Relaxed structures: ZnSe/MgSe on MgS0.5Se0.5(001)

Each layer is strained to the substrate's lattice, and an alloy is one quasirandom cell.

Bulk ZnSe, strained in its (001) plane (ZnSe), relaxed in r2SCAN+rVV10:
{"group": "I-4m2", "cell": {"a": 4.094, "c": 5.467}, "sites": [["Se", "2b", 0, 0, 0.5], ["Zn", "2d", 0, 0.5, 0.75]]}

A superlattice of the two layers (6 Mg, 12 Se and 6 Zn atoms), relaxed in r2SCAN:
24
Lattice="4.0941 0 0 0 4.0941 0 0 0 34.7335" pbc="T T T"
Zn 0 0 0.625
Se 2.047 0 1.996
Zn 2.047 2.047 3.368
Se 0 2.047 4.74
Zn 0 0 6.112
Se 2.047 0 7.485
Zn 2.047 2.047 8.859
Se 0 2.047 10.228
Zn 0 0 11.597
Se 2.047 0 12.964
Zn 2.047 2.047 14.332
Se 0 2.047 15.708
Mg 0 0 17.227
Se 2.047 0 18.746
Mg 2.047 2.047 20.267
Se 0 2.047 21.789
Mg 0 0 23.311
Se 2.047 0 24.834
Mg 2.047 2.047 26.358
Se 0 2.047 27.882
Mg 0 0 29.407
Se 2.047 0 30.932
Mg 2.047 2.047 32.457
Se 0 2.047 33.98
